Relaxed surfaces of AuPd2Li2In3Ti3 (I-4m2)

Miller indices refer to the conventional cell with roughly a = 4.4 Å, c = 18.8 Å. A slab's termination, or an adsorbate's site, needn't be the most stable one. Unless it was free, the lattice is the bulk crystal's, which may come from another functional.

A (316) slab (8 Au, 24 In, 16 Li, 16 Pd and 24 Ti atoms), relaxed in r2SCAN with the first 33 atoms held:
88
Lattice="11.8495 0 0 -5.1411 12.3986 0 0 0 25.036" pbc="T T F"
Ti 0.813 0.361 11.215
Pd 3.39 1.372 11.237
In 5.925 2.404 11.237
Li 8.446 3.445 11.231
Au 1.677 5.504 11.237
In 4.216 6.534 11.24
Li 6.758 7.563 11.244
Ti -2.571 8.604 11.237
Pd -0.036 9.636 11.238
In 2.492 10.673 11.235
Ti -0.813 4.447 11.259
Ti 8.521 1 12.548
Au -0.839 2.057 12.526
In 1.701 3.087 12.528
Li 4.242 4.116 12.532
Ti 6.763 5.156 12.526
Pd -2.551 6.189 12.526
In -0.023 7.225 12.523
Ti 5.006 9.313 12.504
Pd -4.267 10.323 12.525
In -1.732 11.355 12.526
Li 0.789 12.396 12.519
Li 1.727 0.669 13.821
Ti 4.248 1.709 13.814
Pd 6.783 2.742 13.815
In 9.31 3.778 13.812
Ti 2.49 5.865 13.792
Pd 5.067 6.875 13.814
In 7.602 7.908 13.814
Li -1.727 8.948 13.808
Ti 0.864 9.951 13.836
Au 3.354 11.008 13.814
In 5.893 12.038 13.817
Li 10.248 1.346 7.02
In 7.228 0.446 7.395
Li 5.022 2.33 7.494
Au 2.464 3.608 7.577
Ti -3.311 10.627 7.559
Pd -0.534 11.694 7.559
Li 1.886 9.917 7.653
In 2.747 0.945 8.527
In 0.845 5.641 8.465
In -0.836 9.248 8.588
Au -5.019 12.363 8.591
Ti 7.677 2.993 8.795
Ti 5.89 7.187 8.776
Pd -1.582 4.135 8.95
Pd 8.363 8.395 8.861
Ti 4.222 11.454 8.884
Ti 0.839 2.852 9.538
Li -1.106 6.852 9.671
In 8.34 5.835 9.821
Au 4.101 8.916 9.766
Ti 0.142 12.071 9.826
In 10.174 1.637 9.922
Ti 3.497 3.752 9.948
Pd 5.853 4.767 9.883
In 6.626 10.029 9.987
Pd 7.692 0.737 10.13
Li -2.492 11.037 10.056
Ti 1.685 7.969 10.154
Pd 2.504 3.414 14.988
In 5.007 4.462 15.01
Li 7.638 5.561 14.977
Pd -0.855 11.714 15.034
Ti 0.008 2.444 15.135
Au 0.829 7.521 15.147
Li 6.086 9.601 15.099
In 3.422 8.535 15.235
In 6.858 0.4 15.283
Ti -1.636 6.509 15.305
Ti -3.322 10.75 15.254
Ti 4.245 11.124 16.243
Ti 7.379 3.273 16.34
Ti 5.844 7.16 16.328
Pd 8.4 8.228 16.276
Pd 6.624 12.383 16.291
Au 10.012 4.071 16.439
In -0.946 9.293 16.365
In 2.465 1.07 16.533
In 0.811 5.043 16.557
In 9.448 1.403 16.871
Ti 3.29 3.748 17.273
Li 2.812 6.795 17.412
Pd 5.606 4.98 17.518
Li -0.301 12.366 17.462
In 8.203 5.875 17.659
Li 0.204 2.491 18.026

A (316) slab (8 Au, 24 In, 16 Li, 16 Pd and 24 Ti atoms), relaxed in r2SCAN with the first 33 atoms held:
88
Lattice="11.8495 0 0 -5.1411 12.3986 0 0 0 25.036" pbc="T T F"
Ti 0.813 0.361 11.215
Pd 3.39 1.372 11.237
In 5.925 2.404 11.237
Li 8.446 3.445 11.231
Au 1.677 5.504 11.237
In 4.216 6.534 11.24
Li 6.758 7.563 11.244
Ti -2.571 8.604 11.237
Pd -0.036 9.636 11.238
In 2.492 10.673 11.235
Ti -0.813 4.447 11.259
Ti 8.521 1 12.548
Au -0.839 2.057 12.526
In 1.701 3.087 12.528
Li 4.242 4.116 12.532
Ti 6.763 5.156 12.526
Pd -2.551 6.189 12.526
In -0.023 7.225 12.523
Ti 5.006 9.313 12.504
Pd -4.267 10.323 12.525
In -1.732 11.355 12.526
Li 0.789 12.396 12.519
Li 1.727 0.669 13.821
Ti 4.248 1.709 13.814
Pd 6.783 2.742 13.815
In 9.31 3.778 13.812
Ti 2.49 5.865 13.792
Pd 5.067 6.875 13.814
In 7.602 7.908 13.814
Li -1.727 8.948 13.808
Ti 0.864 9.951 13.836
Au 3.354 11.008 13.814
In 5.893 12.038 13.817
Li 10.254 1.365 7.026
In 7.225 0.441 7.395
Li 5.019 2.337 7.495
Au 2.459 3.599 7.574
Ti -3.307 10.631 7.559
Pd -0.526 11.7 7.558
Li 1.896 9.902 7.664
In 2.745 0.939 8.53
In 0.848 5.639 8.462
In -0.834 9.251 8.585
Au -5.022 12.359 8.587
Ti 7.68 2.996 8.797
Ti 5.896 7.19 8.777
Pd -1.575 4.13 8.946
Pd 8.365 8.399 8.861
Ti 4.228 11.455 8.884
Ti 0.845 2.852 9.545
Li -1.101 6.853 9.666
In 8.349 5.834 9.822
Au 4.099 8.917 9.761
Ti 0.143 12.071 9.83
In 10.176 1.636 9.921
Ti 3.498 3.756 9.942
Pd 5.862 4.77 9.885
In 6.625 10.027 9.99
Pd 7.693 0.736 10.128
Li -2.49 11.034 10.057
Ti 1.685 7.967 10.152
Pd 2.507 3.408 14.988
In 5.006 4.464 15.009
Li 7.64 5.554 14.979
Pd -0.857 11.715 15.035
Ti 0.005 2.437 15.136
Au 0.831 7.521 15.149
Li 6.081 9.603 15.101
In 3.426 8.541 15.233
In 6.863 0.4 15.275
Ti -1.636 6.512 15.305
Ti -3.322 10.745 15.255
Ti 4.242 11.143 16.245
Ti 7.365 3.253 16.347
Ti 5.849 7.158 16.325
Pd 8.402 8.231 16.277
Pd 6.626 12.384 16.292
Au 10.015 4.07 16.439
In -0.942 9.303 16.366
In 2.465 1.057 16.531
In 0.813 5.036 16.545
In 9.458 1.409 16.897
Ti 3.304 3.724 17.269
Li 4.89 0.071 17.443
Li 2.795 6.803 17.387
Pd 5.624 4.954 17.515
In 8.214 5.873 17.649
Li 0.214 2.475 18.028

A (107) slab (5 Au, 15 In, 10 Li, 10 Pd and 15 Ti atoms), relaxed in r2SCAN with the first 20 atoms held:
55
Lattice="4.4579 0 0 -2.2289 18.2803 0 0 0 26.0753" pbc="T T F"
Au 0 6.121 10.981
Ti 0 8.823 11.129
Li 0 11.589 11.382
In 0 14.31 11.562
Pd 0 17.041 11.757
Ti 2.229 1.518 11.996
In 2.229 6.952 12.342
Pd 2.229 9.678 12.529
Ti 2.229 12.408 12.724
Li 2.229 15.129 12.903
In 2.229 17.864 13.105
Au 0 2.317 13.304
Ti 0 5.018 13.451
Li 0 7.784 13.705
In 0 10.506 13.885
Pd 0 13.236 14.08
Ti 0 15.993 14.319
In 2.229 3.147 14.665
Pd 2.229 5.873 14.852
Ti 2.229 8.603 15.046
Li 0 15.937 7.145
Li 0 4.199 7.725
In 2.229 14.358 7.737
Pd 2.229 17.119 8.089
In 0 6.838 8.208
Ti 0 1.515 8.266
Au 0 9.696 8.708
Ti 0 12.721 8.916
Pd 2.229 2.595 9.214
In 0 18.08 9.214
Ti 2.229 7.984 9.44
Ti 2.229 5.226 9.641
In 2.229 10.8 9.886
Pd 2.229 13.412 10.308
Ti 2.229 16.099 10.33
Li 0 0.511 10.694
In 0 3.341 10.678
Li 2.229 11.347 15.16
In 2.229 14.055 15.375
Au 2.229 16.804 15.619
Ti 0 1.161 15.852
Li 0 4.043 15.954
In 0 6.801 16.211
Pd 0 9.522 16.332
Ti 0 12.213 16.723
Pd 2.229 2.016 17.123
In 0 17.501 17.267
Ti 2.229 4.697 17.459
In 2.229 10.379 17.654
Au 2.229 13.087 17.906
Ti 2.229 15.646 17.91
Li 2.229 7.614 17.952
In 0 2.911 18.45
Pd 0 5.51 18.512
Li 0 0.259 18.757

A (110) slab (8 Au, 24 In, 16 Li, 16 Pd and 24 Ti atoms), relaxed in r2SCAN:
88
Lattice="6.3044 0 0 0 19.0503 0 0 0 27.3088" pbc="T T F"
Li 0.209 3.461 6.693
Li 2.948 5.936 6.731
Au 3.421 9.685 7.536
Pd 2.936 3.108 7.625
Pd 0.127 6.184 7.611
In 4.984 11.53 8.731
In 1.314 1.344 8.803
In 1.715 7.948 8.777
In 1.609 14.426 8.794
In 4.674 17.404 8.821
In 4.707 4.626 8.859
Ti 4.741 7.874 8.913
Ti 4.782 1.398 9.014
Ti 1.557 4.647 8.979
Ti 1.834 11.29 8.985
Ti 4.781 14.462 9.007
Ti 1.243 17.467 9.089
Au 0.058 9.62 10.326
Li 3.094 2.991 10.446
Li 0.039 6.31 10.453
Pd 3.21 6.337 10.481
Pd 3.176 12.817 10.536
Au 3.084 18.977 10.503
Pd 6.263 3.072 10.56
Li 0.074 12.865 10.572
Li 3.107 15.934 10.585
Pd 6.285 15.876 10.659
Ti 1.627 8.03 11.935
In 1.593 4.721 12.025
Ti 4.719 4.714 12.003
In 4.808 8 11.957
In 1.592 11.147 12.035
Ti 4.76 11.11 12.003
Ti 1.521 1.477 12.091
In 4.658 1.519 12.117
Ti 1.586 14.337 12.195
In 4.709 14.321 12.196
In 1.559 17.468 12.213
Ti 4.703 17.51 12.181
Pd 0.016 6.376 13.53
Li 3.183 6.371 13.51
Li 6.285 3.153 13.614
Au 3.198 9.537 13.552
Pd 3.125 3.149 13.654
Pd 0.027 12.674 13.655
Li 3.172 12.678 13.695
Au 6.259 0.012 13.757
Pd 3.137 15.901 13.779
Li 6.274 15.896 13.799
Ti 1.566 4.812 15.114
In 4.747 4.796 15.113
In 1.593 7.943 15.096
Ti 4.754 7.984 15.128
Ti 1.632 11.002 15.218
In 4.798 11.045 15.192
In 1.56 1.622 15.273
Ti 4.697 1.585 15.306
In 1.56 14.246 15.284
Ti 4.738 14.239 15.306
In 4.649 17.525 15.352
Ti 1.526 17.555 15.374
Pd 3.172 6.35 16.649
Li 3.078 3.34 16.737
Li 0.046 6.409 16.724
Pd 3.194 12.597 16.749
Pd 6.281 3.292 16.773
Au 0.068 9.452 16.806
Pd 6.247 15.863 16.827
Li 0.058 12.516 16.863
Li 3.113 15.835 16.856
Au 3.094 0.095 16.983
Ti 1.91 7.942 18.22
Ti 1.318 1.765 18.324
Ti 4.675 4.937 18.302
Ti 4.675 10.923 18.295
Ti 1.595 14.172 18.33
In 4.75 14.152 18.45
Ti 4.716 17.399 18.396
In 1.543 4.9 18.515
In 4.782 7.879 18.488
In 1.839 10.869 18.506
In 1.437 17.473 18.531
In 4.473 2.004 18.578
Pd 0.216 12.633 19.684
Pd 3.026 15.709 19.698
Au 6.035 0.16 19.772
Li 2.943 12.986 20.616
Li 0.204 15.461 20.578

A (110) slab (8 Au, 24 In, 16 Li, 16 Pd and 24 Ti atoms), relaxed in r2SCAN:
88
Lattice="6.3044 0 0 0 19.0503 0 0 0 27.3088" pbc="T T F"
Li 0.206 3.472 6.687
Li 2.995 6.055 6.771
Au 3.416 9.637 7.531
Pd 2.935 3.131 7.616
Pd 0.11 6.201 7.61
In 4.971 11.504 8.716
In 1.323 1.355 8.792
In 1.702 7.944 8.802
In 1.609 14.416 8.792
In 4.682 17.404 8.817
In 4.706 4.634 8.867
Ti 4.75 7.887 8.923
Ti 4.79 1.404 9.015
Ti 1.554 4.66 8.978
Ti 1.83 11.271 8.979
Ti 4.78 14.448 9.002
Ti 1.249 17.462 9.082
Au 0.058 9.625 10.34
Li 3.091 3 10.449
Li 0.034 6.306 10.469
Pd 3.2 6.33 10.492
Pd 3.182 12.807 10.526
Au 3.084 18.979 10.493
Pd 6.264 3.073 10.555
Li 0.075 12.843 10.559
Li 3.11 15.928 10.578
Pd 6.288 15.87 10.649
Ti 1.622 8.026 11.947
In 1.587 4.718 12.033
Ti 4.717 4.713 12.01
In 4.803 7.994 11.965
In 1.599 11.147 12.039
Ti 4.76 11.104 12.005
Ti 1.521 1.477 12.088
In 4.657 1.519 12.113
Ti 1.588 14.328 12.186
In 4.714 14.314 12.186
In 1.561 17.465 12.202
Ti 4.703 17.507 12.172
Pd 0.012 6.372 13.543
Li 3.179 6.365 13.521
Li 6.279 3.15 13.616
Au 3.198 9.533 13.563
Au 6.259 0.008 13.746
Pd 3.124 3.147 13.654
Pd 0.028 12.672 13.655
Li 3.177 12.675 13.693
Pd 3.14 15.897 13.766
Li 6.277 15.89 13.788
Ti 1.564 4.803 15.123
In 4.743 4.788 15.123
In 1.591 7.94 15.106
Ti 4.753 7.982 15.137
Ti 1.631 11.003 15.22
In 4.8 11.044 15.196
In 1.553 1.622 15.27
Ti 4.696 1.579 15.303
In 1.565 14.243 15.275
Ti 4.74 14.239 15.298
In 4.653 17.519 15.343
Ti 1.53 17.551 15.362
Pd 3.169 6.345 16.66
Li 0.042 6.403 16.731
Li 3.078 3.318 16.75
Pd 6.275 3.282 16.783
Au 0.068 9.454 16.816
Pd 3.192 12.598 16.754
Li 3.118 15.831 16.84
Pd 6.257 15.855 16.817
Li 0.062 12.525 16.86
Au 3.094 0.1 16.969
Ti 1.903 7.937 18.227
Ti 1.322 1.746 18.33
Ti 4.676 4.923 18.306
Ti 4.666 10.929 18.294
Ti 1.598 14.185 18.331
In 4.751 14.16 18.442
Ti 4.706 17.412 18.386
In 1.543 4.891 18.517
In 4.775 7.879 18.492
In 1.829 10.88 18.516
In 1.451 17.47 18.507
In 4.485 1.979 18.593
Pd 0.218 12.656 19.692
Pd 3.042 15.726 19.699
Au 6.041 0.112 19.778
Li 0.158 15.581 20.538
Li 2.946 12.997 20.621
